Relaxed surfaces of TeCs8 (I4/m)

Miller indices refer to the conventional cell with roughly a = 18.8 Å, c = 5.2 Å. A slab's termination, or an adsorbate's site, needn't be the most stable one. Unless it was free, the lattice is the bulk crystal's, which may come from another functional.

A (100) slab (16 Cs and 2 Te atoms), relaxed in r2SCAN:
18
Lattice="5.0732 0 0 0 19.0161 0 0 0 31.7912" pbc="T T F"
Cs 0 11.204 8.655
Cs 2.537 16.159 8.931
Cs 0 1.978 8.954
Cs 0 7.124 9.796
Te 2.537 9.758 11.118
Cs 0 12.356 12.667
Cs 2.537 3.451 13.589
Cs 0 8.368 13.727
Cs 0 17.387 13.76
Cs 2.537 11.137 18.032
Cs 2.537 1.14 18.065
Cs 0 6.057 18.202
Cs 2.537 16.169 19.124
Te 0 18.766 20.673
Cs 2.537 2.384 21.995
Cs 2.537 7.53 22.837
Cs 0 12.365 22.86
Cs 2.537 17.32 23.136

A (310) slab (24 Cs and 3 Te atoms), relaxed in r2SCAN:
27
Lattice="5.0732 0 0 2.5366 30.0671 0 0 0 32.8391" pbc="T T F"
Cs 2.537 22.06 8.144
Cs 2.537 26.354 8.349
Cs 2.537 11.821 9.704
Te 5.073 24.099 10.183
Cs 5.073 17.167 10.28
Cs 5.073 6.395 10.763
Cs 2.537 1.226 11.025
Cs 2.537 21.891 12.283
Cs 2.537 26.083 12.416
Cs 5.073 10.039 14.287
Cs 5.073 14.221 14.43
Cs 2.537 29.879 15.826
Cs 2.537 4.954 15.872
Te 2.537 12.027 16.42
Cs 2.537 19.1 16.967
Cs 5.073 24.242 17.013
Cs 5.073 9.832 18.409
Cs 5.073 14.015 18.552
Cs 5.073 28.038 20.423
Cs 2.537 2.163 20.557
Cs 2.537 22.827 21.814
Cs 5.073 17.659 22.076
Cs 5.073 6.886 22.559
Te 2.537 30.021 22.656
Cs 2.537 12.233 23.135
Cs 5.073 27.766 24.49
Cs 2.537 1.994 24.695

A (210) slab (24 Cs and 3 Te atoms), relaxed in r2SCAN:
27
Lattice="5.0732 0 0 0 42.5214 0 0 0 29.943" pbc="T T F"
Cs 0 37.122 8.197
Cs 0 26.984 8.371
Cs 0 41.347 9.064
Cs 2.537 31.944 9.947
Te 2.537 38.854 10.512
Cs 0 36.395 12.253
Cs 0 8.047 12.522
Cs 2.537 23.785 12.596
Cs 2.537 2.928 12.694
Cs 2.537 13.429 12.714
Cs 0 40.422 13.067
Cs 2.537 27.909 13.253
Cs 0 18.552 14.395
Te 0 25.513 14.971
Cs 0 32.474 15.548
Cs 2.537 23.117 16.69
Cs 0 10.603 16.876
Cs 2.537 5.576 17.249
Cs 2.537 37.597 17.229
Cs 2.537 27.241 17.347
Cs 0 0.458 17.421
Cs 0 14.63 17.69
Te 2.537 12.171 19.431
Cs 2.537 19.081 19.996
Cs 0 9.679 20.879
Cs 0 24.041 21.572
Cs 0 13.904 21.746

A (110) slab (8 Cs and 1 Te atoms), relaxed in r2SCAN:
9
Lattice="5.0732 0 0 2.5366 13.4464 0 0 0 28.5527" pbc="T T F"
Cs 5.073 3.223 8.293
Cs 2.537 7.431 11.187
Cs 5.073 12.588 11.459
Cs 2.537 2.807 13.433
Te 0 0 14.276
Cs 5.073 10.639 15.119
Cs 2.537 0.859 17.094
Cs 5.073 6.015 17.365
Cs 2.537 10.223 20.259
